Relaxed crystal structures

RbGaF4 (P4/mbm), relaxed in r2SCAN+rVV10:
{"group": "P4/mbm", "cell": {"a": 5.247, "c": 6.282}, "sites": [["Rb", "2c", 0, 0.5, 0.5], ["Ga", "2a", 0, 0, 0], ["F", "4g", 0.1846, 0.6846, 0], ["F", "4e", 0, 0, 0.2918]]}

Rb2KGaF6 (Fm-3m), relaxed in r2SCAN+rVV10:
{"group": "Fm-3m", "cell": {"a": 8.727}, "sites": [["Rb", "8c", 0.25, 0.25, 0.25], ["K", "4b", 0.5, 0.5, 0.5], ["Ga", "4a", 0, 0, 0], ["F", "24e", 0.2167, 0, 0]]}

GaB2F7 (C2), relaxed in r2SCAN+rVV10:
{"group": "C2", "cell": {"a": 9.314, "b": 4.775, "c": 6.899, "beta": 116.06}, "sites": [["Ga", "2a", 0, 0, 0], ["B", "4c", 0.1058, 0.5036, 0.7127], ["F", "2b", 0, 0.3495, 0.5], ["F", "4c", 0.0001, 0.5888, 0.792], ["F", "4c", 0.1795, 0.7156, 0.6626], ["F", "4c", 0.2077, 0.2983, 0.8385]]}

GaB2F7 (P1), relaxed in r2SCAN+D4:
{"group": "P1", "cell": {"a": 5.515, "b": 5.56, "c": 5.215, "alpha": 69.9, "beta": 84.42, "gamma": 64.73}, "sites": [["Ga", "1a", 0.535, 0.931, 0.371], ["B", "1a", 0.8218, 0.1824, 0.7177], ["B", "1a", 0.1766, 0.6908, 0.083], ["F", "1a", 0.0705, 0.0144, -0.0743], ["F", "1a", 0.7345, 0.4532, 0.715], ["F", "1a", -0.0854, 0.1411, 0.4783], ["F", "1a", 0.6453, 0.064, 0.8283], ["F", "1a", 0.1828, 0.5695, 0.8978], ["F", "1a", 0.4254, 0.6231, 0.1896], ["F", "1a", 0.9999, 0.664, 0.2842]]}

GaB2F7 (P1), relaxed in r2SCAN+rVV10:
{"group": "P1", "cell": {"a": 5.475, "b": 5.886, "c": 5.136, "alpha": 102.84, "beta": 84.35, "gamma": 57.77}, "sites": [["Ga", "1a", 0.476, 0.048, 0.952], ["B", "1a", 0.9325, 0.3021, 0.6073], ["B", "1a", 0.0726, 0.8074, 0.2452], ["F", "1a", 0.8815, 0.2609, 0.8514], ["F", "1a", 0.7479, 0.5749, 0.6074], ["F", "1a", 0.1856, 0.6888, 0.4374], ["F", "1a", 0.2303, 0.1817, 0.4949], ["F", "1a", 0.8924, 0.7373, 0.1359], ["F", "1a", 0.8504, 0.134, 0.3992], ["F", "1a", 0.2793, 0.7799, 0.0423]]}

GaB2F7 (P1), relaxed in r2SCAN+D4:
{"group": "P1", "cell": {"a": 4.624, "b": 4.875, "c": 6.944, "alpha": 108.36, "beta": 113.87, "gamma": 87.69}, "sites": [["Ga", "1a", 0.1, 0.96, 0.5], ["B", "1a", 0.1788, 0.3821, 0.0944], ["B", "1a", 0.7785, 0.5528, 0.7286], ["F", "1a", 1.0375, 0.2684, 0.1929], ["F", "1a", 0.5837, 0.2972, 0.599], ["F", "1a", 0.4149, 0.599, 0.2374], ["F", "1a", 0.2439, 0.1858, -0.0676], ["F", "1a", 0.6231, 0.7968, 0.7239], ["F", "1a", 0.0382, 0.5565, 0.6792], ["F", "1a", 0.9008, 0.5565, 0.9656]]}

GaB2F7 (P1), relaxed in r2SCAN+rVV10:
{"group": "P1", "cell": {"a": 4.567, "b": 4.832, "c": 6.932, "alpha": 108.44, "beta": 113.91, "gamma": 87.61}, "sites": [["Ga", "1a", 0.1, 0.96, 0.5], ["B", "1a", 0.1722, 0.3795, 0.0933], ["B", "1a", 0.775, 0.5557, 0.7276], ["F", "1a", 0.0274, 0.2632, 0.1899], ["F", "1a", 0.5738, 0.3007, 0.5919], ["F", "1a", 0.4084, 0.6008, 0.2377], ["F", "1a", 0.242, 0.1835, 0.9321], ["F", "1a", 0.6224, 0.8053, 0.7231], ["F", "1a", 0.0428, 0.5576, 0.6832], ["F", "1a", 0.888, 0.5539, 0.9623]]}

GaB2F7 (P1), relaxed in r2SCAN+D4:
{"group": "P1", "cell": {"a": 4.629, "b": 4.879, "c": 6.602, "alpha": 107.67, "beta": 106.04, "gamma": 92.25}, "sites": [["Ga", "1a", 0, 0, 0], ["B", "1a", 0.5137, 0.4223, 0.5947], ["B", "1a", 0.5499, 0.5924, 0.229], ["F", "1a", 0.42, -0.362, 0.7382], ["F", "1a", 0.6158, 0.3359, 0.1011], ["F", "1a", 0.7534, 0.3083, 0.6931], ["F", "1a", 1.2871, 0.2263, 0.4318], ["F", "1a", 0.2409, 0.5964, 0.1778], ["F", "1a", 0.7017, 0.8353, 0.2244], ["F", "1a", 0.6623, 0.598, 0.467]]}

GaB2F7 (Cm), relaxed in r2SCAN+rVV10:
{"group": "Cm", "cell": {"a": 6.65, "b": 6.93, "c": 6.56, "beta": 115.78}, "sites": [["Ga", "2a", 0, 0, 0], ["B", "2a", 0.5747, 0, 0.2335], ["B", "2a", 0.4647, 0, 0.6009], ["F", "4b", 0.45, 0.1638, 0.1447], ["F", "2a", 0.7763, 0, 0.2263], ["F", "2a", 0.6319, 0, 0.4837], ["F", "2a", 0.2556, 0, 0.4263], ["F", "4b", 0.5214, 0.1646, 0.7255]]}

GaB2F7 (P1), relaxed in r2SCAN+D4:
{"group": "P1", "cell": {"a": 4.727, "b": 5.103, "c": 5.952, "alpha": 78.88, "beta": 80.11, "gamma": 86.54}, "sites": [["Ga", "1a", 0, 0, 0], ["B", "1a", 0.4994, 0.5705, -0.2128], ["B", "1a", -0.1524, 0.3564, 0.4374], ["F", "1a", 0.2357, 0.6622, 0.7358], ["F", "1a", 0.5057, 0.3057, 0.889], ["F", "1a", 0.609, 0.7326, -0.0906], ["F", "1a", 0.0118, 0.4874, 0.2409], ["F", "1a", 1.0093, 1.2124, 0.5916], ["F", "1a", 0.6297, 0.2201, 0.3992], ["F", "1a", -0.2978, 0.5937, 0.5559]]}
